Relaxed crystal structures

BaIrSi (P4/nmm), relaxed in r2SCAN+rVV10:
{"group": "P4/nmm", "origin": 2, "cell": {"a": 4.111, "c": 9.796}, "sites": [["Ba", "2c", 0.25, 0.25, 0.2937], ["Ir", "2a", 0.75, 0.25, 0], ["Si", "2c", 0.25, 0.25, 0.8767]]}

FeSb2Se4 (R-3m), relaxed in r2SCAN+rVV10:
{"group": "R-3m", "cell": {"a": 3.947, "c": 38.174}, "sites": [["Fe", "3a", 0, 0, 0], ["Sb", "6c", 0, 0, 0.4207], ["Se", "6c", 0, 0, 0.1282], ["Se", "6c", 0, 0, 0.2976]]}

VS3 (P-1), no spin, relaxed in r2SCAN+rVV10:
{"group": "P-1", "cell": {"a": 4.87, "b": 6.473, "c": 8.903, "alpha": 90.04, "beta": 97.29, "gamma": 90.01}, "sites": [["V", "2i", 0.2166, 0.149, 0.3548], ["V", "2i", 0.2138, 0.5984, 0.3463], ["S", "2i", 0.9635, 0.3685, 0.173], ["S", "2i", 0.9736, 0.8772, 0.193], ["S", "2i", 0.3711, 0.3693, 0.1654], ["S", "2i", 0.3801, 0.8766, 0.1901], ["S", "2i", 0.2637, 0.3841, 0.5557], ["S", "2i", 0.259, 0.8665, 0.5375]]}
